Relaxed structures from a DFT study of an O vacancy near the interface of amorphous Al2O3 on amorphous In3GaZn2O8

They can include metastable forms and reference structures, such as a clean host or a free molecule. Learned potentials proposed many of the starting structures, and made any amorphous part.

A periodic cell (Al52Ga10In30O157Zn20), relaxed in r2SCAN:
269
Lattice="11 0 0 0 11 0 0 0 26.1985" pbc="T T T"
O 7.546 9.472 0.228
O 0.346 10.06 0.197
In 8.196 3.541 0.409
O 5.399 7.12 0.362
In 2.53 3.685 0.632
Zn 3.661 0.288 0.757
Zn 6.998 0.274 0.767
O 9.169 5.212 0.956
Ga 5.675 5.271 0.974
O 6.004 3.231 1.081
In 3.399 7.421 1.124
In 9.402 9.098 1.085
O 1.274 7.724 1.158
O 3.814 5.186 1.384
In 0.066 5.993 1.441
O 9.156 2.216 1.65
Zn 0.029 2.339 1.652
O 3.267 9.633 1.721
O 3.284 1.99 1.872
Zn 1.329 9.722 1.978
O 5.854 0.122 2.325
O 1.006 3.917 2.258
O 9.451 7.462 2.376
O 8.852 10.518 2.538
O 0.848 0.73 2.584
O 6.49 5.696 2.638
In 5.34 2.115 2.719
Zn 8.425 5.722 2.711
O 3.908 7.21 3.164
Zn 4.082 5.141 3.403
Ga 2.345 1.498 3.457
Zn 8.861 2.687 3.495
Ga 10.289 0.017 3.584
O 0.555 6.447 3.597
O 0.233 9.382 3.644
In 4.222 9.405 3.59
O 7.144 1.943 3.893
O 9.401 4.475 3.98
O 4.707 3.485 4.131
Ga 10.189 7.679 4.093
O 6.125 8.899 4.141
In 7.228 10.68 4.083
O 3.563 0.336 4.258
In 0.614 4.366 4.314
Zn 2.284 7.054 4.325
In 6.354 6.856 4.545
O 10.022 1.497 4.59
O 2.627 5.217 4.816
O 1.759 2.519 4.874
O 8.503 7.08 4.936
O 2.882 8.682 5.213
Zn 1.114 9.437 5.436
O 8.871 10.142 5.463
In 6.286 2.872 5.571
O 6.81 4.98 5.65
O 10.802 8.018 5.892
Zn 4.329 0.474 6.032
O 6.365 0.451 5.957
In 8.921 4.93 6.054
In 3.077 3.837 6.228
O 5.087 6.887 6.243
O 0.072 4.801 6.299
In 9.084 1.012 6.449
Zn 1.145 1.485 6.479
O 4.521 2.349 6.586
In 8.824 8.345 6.721
O 8.064 2.926 6.75
O 1.083 10.574 6.943
Zn 0.325 6.506 7.114
In 3.807 8.215 7.109
Zn 5.81 5.441 7.302
O 10.567 1.994 7.4
O 9.289 6.392 7.646
O 4.297 10.273 7.623
O 2.117 2.678 7.723
O 7.125 8.701 7.835
O 1.703 7.709 7.897
In 6.442 10.719 7.973
O 4.125 4.634 8.075
Ga 0.838 9.393 8.313
O 8.351 0.524 8.404
In 3.998 2.447 8.676
In 7.728 2.702 8.856
O 6.777 4.814 8.934
O 5.907 1.576 8.991
In 0.312 2.877 9.049
O 10.124 9.153 9.044
O 4.325 7.94 9.183
Zn 8.64 5.539 9.267
O 9.409 3.778 9.716
In 6.533 7.925 9.664
Zn 2.262 7.456 9.837
In 3.969 10.042 9.838
O 1.852 9.561 9.881
In 4.764 5.146 10.042
O 3.219 1.026 10.07
O 6.137 9.942 10.246
O 1.79 3.551 10.32
In 9.188 10.941 10.261
O 10.812 1.212 10.367
O 8.454 7.08 10.521
Ga 10.103 7.974 10.543
O 0.505 6.821 10.602
Zn 1.42 0.297 10.665
O 4.629 3.182 10.725
O 7.93 1.649 10.93
Zn 5.96 1.738 11.05
O 3.185 6.252 11.103
O 5.902 6.498 11.171
Ga 2.968 2.523 11.447
In 1.417 5.164 11.662
O 9.699 9.303 11.835
In 9.165 3.014 11.856
O 3.881 9.433 12.012
Zn 7.621 6.427 12.213
Zn 5.898 10.058 12.239
O 2.13 1.008 12.397
O 10.744 4.118 12.417
In 4.469 7.417 12.386
O 7.79 4.552 12.648
O 5.495 0.849 12.704
O 2.77 3.828 12.72
O 6.475 8.319 12.964
O 10.054 1.526 13.28
Ga 0.851 1.48 13.617
Ga 10.051 8.867 13.625
In 2.616 9.884 13.614
O 0.838 8.527 13.678
O 1.134 5.69 13.837
O 5.362 3.414 14.12
Al 6.996 4.027 14.118
Al 0.109 4.316 14.103
O 3.331 7.616 14.084
Ga 5.933 1.514 14.364
Zn 3.543 3.892 14.38
O 8.992 7.361 14.37
O 7.625 2.397 14.477
Al 1.624 7.181 14.454
O 1.261 0.056 14.705
O 1.088 2.962 14.697
In 7.239 8.821 14.814
O 9.376 10.048 14.906
O 6.571 10.782 15.13
In 9.216 1.3 15.173
O 9.742 4.519 15.161
O 7.061 5.472 15.211
Al 8.78 5.96 15.525
O 3.099 9.517 15.73
O 4.018 5.909 15.982
Al 3.689 7.772 15.994
O 5.669 7.777 15.994
O 5.229 1.584 16.143
O 1.859 6.995 16.168
O 3.05 3.62 16.294
Al 5.711 5.899 16.391
Al 1.817 10.613 16.364
Al 1.29 2.719 16.494
O 10.496 2.207 16.634
Al 2.412 5.348 16.722
Al 9.437 9.816 16.72
O 8.135 8.613 16.815
Al 6.26 0.3 16.858
O 2.113 1.244 16.95
O 8.376 0.303 17.028
Al 4.561 2.948 17.041
O 0.76 4.419 17.041
Al 9.896 3.888 17.089
O 0.212 9.95 17.061
O 5.749 4.242 17.229
O 8.894 5.449 17.27
O 8.201 3.082 17.501
Al 6.543 8.291 17.576
O 5.54 9.872 17.589
Al 7.366 4.599 17.942
O 6.614 6.442 17.934
O 3.813 7.846 17.923
Al 8.154 1.55 18.305
O 2.564 10.324 18.254
O 2.568 5.43 18.493
Al 4.068 9.483 18.45
O 6.472 1.127 18.572
O 4.099 2.235 18.562
Al 2.534 1.244 18.793
Al 0.836 9.726 18.761
O 1.431 2.686 18.891
O 10.182 3.637 19.049
Al 1.109 4.481 19.055
Al 2.745 7.055 19.098
O 1.335 8.097 19.253
O 6.776 8.477 19.329
O 10.126 9.219 19.309
O 0.047 5.861 19.437
O 0.747 0.341 19.603
O 9.288 1.094 19.552
Al 10.873 2.026 19.568
O 7.566 4.772 19.74
Al 7.213 6.768 19.688
Al 5.147 1.611 19.869
Al 9.464 5.096 19.941
Al 10.629 7.526 19.926
O 8.918 6.857 20.055
O 4.484 9.412 20.188
Al 9.425 10.472 20.305
O 3.408 0.861 20.42
Al 6.28 9.729 20.494
O 3.476 6.81 20.7
O 5.957 2.879 20.927
O 1.775 4.398 20.933
O 5.972 6.345 20.893
O 7.949 10.064 21.041
O 5.852 0.431 21.087
O 0.35 2.013 21.322
Al 6.171 4.615 21.277
Al 0.846 0.298 21.504
O 1.888 9.859 21.496
Al 3.611 10.363 21.457
O 9.858 4.661 21.612
Al 2.899 5.503 21.707
O 0.09 7.478 21.653
Al 4.885 7.501 21.764
O 10.3 10.532 21.806
Al 1.321 3.172 22.111
O 6.144 8.773 22.075
Al 6.581 1.684 22.223
O 4.334 4.572 22.229
Al 1.62 8.212 22.406
Al 0.081 5.806 22.532
O 3.517 8.497 22.613
O 8.204 2.341 22.676
Al 7.58 9.588 22.692
O 7.179 4.872 22.789
O 1.857 6.377 22.84
O 2.704 2.424 22.968
Al 8.838 4.17 22.986
O 4.018 0.009 23.155
O 1.002 0.452 23.423
O 0.624 4.121 23.373
O 7.014 0.106 23.489
Al 4.123 3.335 23.458
O 5.042 6.735 23.544
O 8.967 8.921 23.525
Al 10.413 10.039 23.476
O 5.572 2.334 23.606
O 9.719 5.898 23.731
Al 2.651 0.866 23.835
O 0.708 8.854 23.882
Al 6.455 5.83 24.112
Al 4.06 8.061 24.233
Al 8.607 1.607 24.26
Al 5.405 10.899 24.284
Al 9.172 7.378 24.437
O 9.835 0.371 24.603
O 9.355 3.378 24.612
O 7.449 7.15 24.792
O 5.317 9.2 24.824
Al 0.076 3.846 25.003
O 3.962 3.364 25.234
O 2.748 8.001 25.349
Al 0.564 0.596 25.376
O 6.4 4.648 25.426
O 2.386 0.542 25.507
Al 5.663 2.617 25.523
O 7.442 1.829 25.59
Al 0.959 8.401 25.638
O 5.175 0.811 25.782
O 10.21 7.758 25.789
Al 6.479 8.265 25.805
O 0.528 2.327 25.87
O 0.994 4.971 25.987

A periodic cell (Al52Ga10In30O157Zn20, charge +2), relaxed in r2SCAN:
269
Lattice="11 0 0 0 11 0 0 0 26.1985" pbc="T T T"
O 0.323 10.059 0.224
O 7.523 9.467 0.271
In 8.212 3.531 0.406
O 5.414 7.123 0.399
In 2.535 3.719 0.637
Zn 3.607 0.319 0.752
Zn 6.914 0.251 0.767
O 9.163 5.207 0.997
Ga 5.688 5.281 0.992
O 6.008 3.243 1.113
In 3.412 7.44 1.127
In 9.388 9.105 1.094
O 1.282 7.729 1.171
O 3.824 5.202 1.416
In 0.058 6.014 1.437
Zn 0.046 2.389 1.643
O 9.177 2.235 1.684
O 3.266 9.663 1.739
O 3.298 2.018 1.899
Zn 1.328 9.716 1.978
O 1.02 3.959 2.283
O 5.856 0.125 2.402
O 9.456 7.479 2.412
O 0.871 0.771 2.585
O 8.869 10.509 2.59
In 5.351 2.135 2.748
O 6.488 5.711 2.687
Zn 8.428 5.733 2.729
O 3.935 7.255 3.175
Zn 4.107 5.169 3.414
Ga 10.332 0.071 3.549
Ga 2.357 1.53 3.475
Zn 8.882 2.724 3.513
O 0.575 6.493 3.629
In 4.261 9.454 3.579
O 0.258 9.424 3.671
O 7.164 1.973 3.918
O 9.422 4.507 4.018
Ga 10.208 7.722 4.119
In 7.267 10.706 4.123
O 4.71 3.505 4.18
O 6.136 8.941 4.218
O 3.56 0.363 4.297
In 0.637 4.42 4.335
Zn 2.312 7.101 4.316
O 10.037 1.508 4.608
In 6.383 6.896 4.56
O 2.658 5.264 4.843
O 1.775 2.556 4.897
O 8.527 7.123 4.992
O 2.921 8.71 5.24
Zn 1.156 9.48 5.445
In 6.318 2.897 5.593
O 8.858 10.172 5.562
O 6.838 5.007 5.667
O 10.828 8.077 5.923
Zn 4.367 0.497 6.046
O 6.4 0.502 5.999
In 8.948 5.003 6.073
In 3.141 3.845 6.196
O 0.092 4.858 6.327
O 5.134 6.917 6.266
In 9.128 1.059 6.468
Zn 1.167 1.546 6.514
O 4.555 2.369 6.626
O 8.1 2.976 6.768
In 8.86 8.392 6.783
O 1.131 10.631 6.95
Zn 0.366 6.566 7.119
In 3.856 8.241 7.117
Zn 5.852 5.469 7.313
O 10.591 2.062 7.442
O 4.357 10.286 7.624
O 2.148 2.764 7.744
O 9.322 6.447 7.689
O 1.747 7.765 7.921
O 7.176 8.728 7.933
In 6.483 10.755 8.006
O 4.182 4.671 8.096
Ga 0.884 9.459 8.322
O 8.382 0.583 8.416
In 4.029 2.507 8.709
In 7.763 2.794 8.851
O 5.965 1.665 9.005
O 6.83 4.899 8.956
O 10.166 9.203 9.017
In 0.382 2.986 9.057
O 4.394 7.962 9.191
Zn 8.659 5.68 9.335
O 9.453 3.902 9.722
In 6.587 7.981 9.77
In 4.008 10.056 9.826
Zn 2.251 7.519 9.863
O 1.878 9.624 9.899
O 3.342 1.035 10.033
In 4.784 5.231 10.048
In 9.313 0.087 10.204
O 6.165 10.01 10.246
O 10.944 1.306 10.322
O 1.831 3.694 10.371
Zn 1.574 0.449 10.65
O 0.477 6.896 10.637
O 8.495 7.2 10.645
Ga 10.132 8.121 10.605
O 4.648 3.265 10.769
O 7.988 1.743 10.906
Zn 5.966 1.743 11.033
O 3.174 6.308 11.079
O 5.953 6.521 11.201
Ga 3.02 2.776 11.578
In 1.364 5.26 11.725
O 9.78 9.618 11.723
In 9.089 3.218 11.783
O 3.914 9.445 11.98
Zn 5.917 10.081 12.26
O 2.235 1.248 12.376
In 4.483 7.417 12.386
O 10.866 3.737 12.524
Zn 7.75 6.613 12.494
O 7.766 4.612 12.644
O 5.524 0.855 12.668
O 2.794 4.094 12.852
O 6.425 8.373 12.958
O 10.253 0.932 13.359
Ga 10.461 9.996 13.466
Ga 0.971 1.601 13.636
O 0.835 8.745 13.558
In 2.752 9.86 13.627
O 0.76 5.865 13.724
O 5.358 3.309 14.043
O 3.228 7.58 14.003
Al 6.98 3.95 14.075
Al 0.051 4.329 14.17
O 7.697 2.32 14.318
O 8.608 7.101 14.301
Ga 5.953 1.455 14.359
Al 1.451 7.294 14.374
Zn 3.675 4.09 14.495
O 1.402 0.079 14.646
O 1.042 2.999 14.786
In 7.349 8.773 14.791
O 9.358 10.004 14.957
O 6.575 10.736 15.105
In 9.199 1.275 15.246
O 9.633 4.414 15.165
O 6.934 5.248 15.291
Al 8.619 5.83 15.537
O 3.119 9.461 15.709
O 3.96 5.818 15.874
Al 3.655 7.704 15.933
O 5.634 7.682 15.961
O 1.808 6.959 16.06
O 5.276 1.57 16.151
O 3.012 3.587 16.351
Al 5.638 5.83 16.428
Al 1.852 10.576 16.353
Al 1.279 2.702 16.601
O 10.468 2.163 16.681
Al 2.33 5.325 16.707
O 8.128 8.56 16.819
Al 9.436 9.755 16.777
Al 6.261 0.239 16.857
O 2.112 1.198 16.938
O 0.689 4.428 17.021
O 0.231 9.92 17.012
O 8.34 0.252 17.056
Al 4.511 2.877 17.08
Al 9.84 3.848 17.115
O 5.64 4.206 17.335
O 8.825 5.385 17.285
O 8.133 3.016 17.507
Al 6.519 8.235 17.54
O 5.514 9.803 17.528
O 6.571 6.399 17.938
O 3.766 7.781 17.875
Al 7.297 4.538 17.968
O 2.562 10.267 18.224
Al 8.098 1.497 18.342
Al 4.063 9.417 18.416
O 2.514 5.422 18.467
O 6.432 1.03 18.615
O 4.06 2.134 18.58
Al 0.828 9.695 18.726
Al 2.491 1.176 18.804
O 1.391 2.669 18.789
O 10.143 3.612 19.049
Al 1.075 4.469 19.063
Al 2.715 7.031 19.096
O 1.297 8.067 19.236
O 10.089 9.212 19.239
O 6.741 8.453 19.305
Al 10.846 1.999 19.535
O 0.011 5.835 19.451
O 0.758 0.323 19.55
O 9.274 1.061 19.552
Al 7.176 6.749 19.683
O 7.531 4.732 19.759
Al 5.099 1.555 19.905
Al 9.422 5.075 19.944
Al 10.593 7.505 19.912
O 8.882 6.839 20.037
O 4.46 9.396 20.157
Al 9.395 10.436 20.291
O 3.335 0.83 20.465
Al 6.253 9.701 20.482
O 3.457 6.783 20.689
O 5.92 2.842 20.942
O 1.77 4.351 20.904
O 5.952 6.316 20.901
O 7.92 10.047 21.037
O 5.798 0.389 21.13
O 0.361 1.988 21.277
Al 6.156 4.585 21.277
Al 0.854 0.271 21.464
O 1.866 9.813 21.482
Al 3.595 10.314 21.468
O 9.822 4.648 21.617
O 0.047 7.471 21.644
Al 2.875 5.473 21.692
Al 4.87 7.464 21.774
O 10.302 10.504 21.768
Al 1.306 3.144 22.103
O 6.122 8.749 22.07
Al 6.55 1.66 22.238
O 4.309 4.555 22.244
Al 1.589 8.186 22.394
Al 0.043 5.795 22.522
O 3.503 8.476 22.602
O 8.175 2.322 22.689
Al 7.555 9.571 22.692
O 7.154 4.847 22.803
O 1.823 6.354 22.812
O 2.68 2.413 22.994
Al 8.811 4.142 22.991
O 3.988 10.976 23.179
O 0.972 0.428 23.405
O 0.6 4.1 23.357
O 7.003 0.093 23.511
Al 4.101 3.322 23.476
O 8.956 8.922 23.525
Al 10.412 10.039 23.451
O 5.544 2.303 23.635
O 5.03 6.726 23.566
O 9.711 5.888 23.748
Al 2.616 0.842 23.826
O 0.689 8.835 23.885
Al 6.449 5.822 24.12
Al 4.051 8.069 24.228
Al 8.569 1.573 24.267
Al 5.382 10.904 24.296
Al 9.171 7.379 24.438
O 9.819 0.356 24.603
O 9.336 3.365 24.623
O 7.446 7.148 24.799
O 5.31 9.199 24.837
Al 0.064 3.841 24.99
O 3.961 3.372 25.26
Al 0.529 0.594 25.381
O 2.746 8.008 25.359
O 2.35 0.534 25.504
Al 5.658 2.623 25.546
O 6.407 4.649 25.452
O 7.426 1.82 25.618
Al 0.949 8.399 25.64
O 5.163 0.803 25.82
O 10.2 7.748 25.813
Al 6.476 8.261 25.806
O 0.511 2.327 25.875
O 0.979 4.964 25.992

A periodic cell (Al52Ga10In30O157Zn20), relaxed in r2SCAN:
269
Lattice="11 0 0 0 11 0 0 0 26.1985" pbc="T T T"
O 7.556 9.498 0.233
O 0.346 10.084 0.186
In 8.235 3.546 0.406
In 2.553 3.75 0.644
O 5.537 7.17 0.596
Zn 6.993 0.277 0.818
Zn 3.622 0.351 0.772
O 9.224 5.21 0.984
Ga 5.728 5.283 1.049
In 3.461 7.457 1.095
O 1.315 7.746 1.145
In 9.41 9.124 1.079
O 5.983 3.206 1.151
O 3.853 5.223 1.411
In 0.098 6.03 1.412
Zn 0.046 2.409 1.625
O 9.176 2.247 1.693
O 3.281 9.681 1.717
O 3.302 2.046 1.9
Zn 1.345 9.739 1.944
O 1.033 3.974 2.25
O 5.875 0.125 2.408
O 9.445 7.498 2.388
O 0.862 0.786 2.568
O 8.862 10.549 2.551
O 6.527 5.641 2.747
Zn 8.46 5.74 2.707
In 5.335 2.128 2.8
O 3.951 7.26 3.145
Zn 4.138 5.195 3.421
Ga 10.318 0.09 3.545
Ga 2.355 1.531 3.453
Zn 8.88 2.734 3.523
In 4.304 9.459 3.543
O 0.576 6.495 3.585
O 0.234 9.431 3.596
O 7.168 1.985 3.933
O 9.444 4.515 3.996
Ga 10.203 7.721 4.094
In 7.278 10.707 4.129
O 3.612 0.398 4.244
O 4.713 3.532 4.22
O 6.166 8.933 4.21
In 0.651 4.421 4.308
Zn 2.321 7.11 4.265
O 10.048 1.529 4.618
In 6.421 6.891 4.577
O 2.648 5.282 4.816
O 1.789 2.568 4.863
O 8.551 7.121 4.992
O 2.969 8.718 5.164
Zn 1.193 9.47 5.313
O 8.895 10.172 5.523
In 6.348 2.887 5.636
O 6.856 4.992 5.7
O 10.879 8.069 5.861
Zn 4.349 0.514 6.026
O 6.412 0.523 5.995
In 8.962 4.999 6.047
In 3.173 3.864 6.159
O 0.104 4.785 6.315
O 5.139 6.903 6.256
In 9.111 1.045 6.474
Zn 1.214 1.529 6.458
O 4.558 2.368 6.638
O 8.165 2.973 6.809
In 8.914 8.415 6.809
O 1.356 10.608 6.8
Zn 0.404 6.531 7.043
In 3.861 8.253 7.069
Zn 5.849 5.469 7.326
O 10.682 1.696 7.563
O 9.374 6.424 7.638
O 4.341 10.313 7.599
O 2.121 2.814 7.689
O 1.786 7.733 7.829
O 7.148 8.768 7.874
In 6.455 10.785 8.005
O 4.181 4.684 8.113
Ga 0.919 9.454 8.133
O 8.34 0.611 8.451
In 3.977 2.544 8.709
O 10.172 9.11 8.693
In 7.741 2.782 8.911
O 5.899 1.663 9.027
In 0.339 2.942 9.002
O 6.835 4.849 8.97
Zn 8.693 5.584 9.235
O 4.325 8.014 9.184
In 6.529 8.033 9.709
O 9.496 3.856 9.755
Zn 2.298 7.517 9.767
O 1.793 9.677 9.758
In 3.92 10.145 9.752
O 3.173 1.122 10.081
In 4.865 5.203 10.073
Ga 10.155 8.038 10.246
In 9.196 0.137 10.285
O 6.102 10.05 10.275
O 1.769 3.571 10.353
O 8.501 7.184 10.389
O 10.807 1.417 10.533
O 0.553 6.91 10.595
Zn 1.384 0.359 10.679
O 4.61 3.265 10.79
O 7.933 1.793 10.991
O 3.173 6.248 11.041
Zn 5.963 1.836 11.068
O 5.955 6.595 11.222
Ga 2.965 2.598 11.523
O 10.044 9.498 11.495
In 1.394 5.183 11.601
O 3.689 9.495 11.818
In 9.341 3.072 11.91
Zn 7.78 6.353 12.107
Zn 5.741 10.2 12.23
In 4.304 7.484 12.303
O 2.128 1.088 12.453
O 7.859 4.501 12.639
O 5.242 1 12.704
O 10.76 4.435 12.675
O 2.703 3.941 12.785
O 5.819 8.563 13.171
Ga 9.814 8.913 13.206
O 8.484 7.671 13.345
O 9.992 1.509 13.363
In 3.011 10.201 13.599
Ga 0.783 1.386 13.688
O 3.014 7.743 13.973
O 5.435 3.568 14.161
Al 7.137 4.077 14.173
Ga 5.897 1.668 14.296
Zn 3.622 4.156 14.381
Al 0.103 4.32 14.392
O 0.107 8.177 14.404
O 7.623 2.394 14.54
O 1.298 10.847 14.608
O 1.39 5.472 14.731
Al 1.497 7.197 14.699
In 7.202 8.693 14.677
O 9.296 9.973 14.734
O 0.951 2.828 14.8
O 6.473 10.676 14.825
In 9.083 1.102 15.292
O 7.14 5.485 15.327
O 9.66 4.593 15.37
O 3.35 9.617 15.662
O 4.031 5.907 15.761
Al 3.744 7.808 15.813
Al 10.219 8.889 15.847
Al 8.739 5.955 16.043
O 5.699 7.741 15.974
O 5.211 1.533 16.081
O 8.959 7.693 16.177
O 3.004 3.598 16.27
Al 1.927 10.535 16.298
Al 5.693 5.792 16.366
O 2.042 7.242 16.376
Al 6.182 0.1 16.504
Al 2.267 5.33 16.521
Al 1.219 2.657 16.593
O 10.38 2.077 16.739
O 7.898 0.314 16.937
O 2.112 1.176 16.87
O 0.387 9.705 16.891
Al 4.473 2.873 16.998
O 0.643 4.349 17.092
Al 9.767 3.688 17.282
O 5.648 4.187 17.253
O 5.439 9.882 17.51
O 8.774 5.196 17.648
Al 5.958 8.122 17.732
O 7.982 2.879 17.792
O 6.51 6.402 17.968
O 4.066 7.856 17.986
Al 7.189 4.406 18.158
O 2.546 10.284 18.184
O 2.552 5.394 18.319
Al 7.927 1.263 18.418
O 4.15 2.087 18.522
Al 4.033 9.556 18.495
Al 0.795 9.659 18.666
Al 2.499 1.179 18.751
O 1.412 2.628 18.756
Al 2.735 7.012 18.904
Al 1.119 4.452 18.998
O 10.156 3.544 19.13
O 6.433 0.65 19.177
O 1.366 8.063 19.157
O 6.749 8.536 19.271
O 10.166 9.151 19.311
O 9.315 0.949 19.448
O 0.039 5.819 19.401
O 0.791 0.278 19.524
Al 10.854 1.931 19.517
Al 7.207 6.81 19.712
O 7.439 4.782 19.889
Al 9.426 5.078 19.887
Al 10.654 7.487 19.9
Al 5.044 1.596 20.011
O 8.913 6.85 20.021
O 4.497 9.428 20.212
Al 6.351 10.031 20.331
Al 9.464 10.398 20.293
O 3.316 0.897 20.426
O 3.433 6.826 20.521
O 1.84 4.362 20.841
O 5.917 6.441 20.897
O 5.893 2.878 20.984
O 7.95 10.227 21.074
O 0.438 1.968 21.247
Al 6.107 4.68 21.338
Al 4.811 7.797 21.34
O 5.545 0.418 21.408
Al 0.938 0.257 21.47
O 2.038 9.868 21.545
Al 3.758 10.519 21.547
O 9.82 4.689 21.587
Al 2.923 5.546 21.612
O 0.119 7.484 21.614
O 10.394 10.478 21.757
O 6.142 8.838 21.989
Al 1.364 3.165 22.057
O 4.335 4.622 22.192
Al 6.497 1.721 22.326
Al 1.665 8.204 22.386
Al 0.076 5.806 22.497
O 3.591 8.331 22.587
O 8.161 2.328 22.68
Al 7.531 9.616 22.68
O 7.163 4.89 22.831
O 1.861 6.348 22.769
O 2.746 2.47 22.985
Al 8.811 4.15 22.952
O 0.615 4.098 23.307
O 3.953 10.962 23.326
O 1.01 0.478 23.43
Al 10.423 10.037 23.445
Al 4.123 3.454 23.512
O 8.955 8.935 23.478
O 6.995 0.119 23.565
O 5.566 2.439 23.688
O 9.773 5.919 23.737
Al 2.634 0.935 23.898
O 0.719 8.845 23.855
O 4.974 6.47 24.029
Al 6.515 5.789 24.235
Al 4.107 7.932 24.216
Al 8.562 1.58 24.265
Al 9.207 7.404 24.418
Al 5.393 10.826 24.369
O 9.819 0.362 24.57
O 9.331 3.393 24.581
O 7.513 7.141 24.841
O 5.349 9.12 24.825
Al 0.06 3.877 24.951
O 3.976 3.413 25.291
O 2.777 8.05 25.337
Al 0.519 0.633 25.366
O 2.335 0.664 25.57
O 7.45 1.819 25.64
Al 5.665 2.615 25.592
O 6.547 4.622 25.565
Al 0.987 8.423 25.619
O 5.176 0.798 25.832
O 10.235 7.786 25.787
Al 6.517 8.238 25.838
O 0.436 2.359 25.851
O 1.007 4.981 25.948
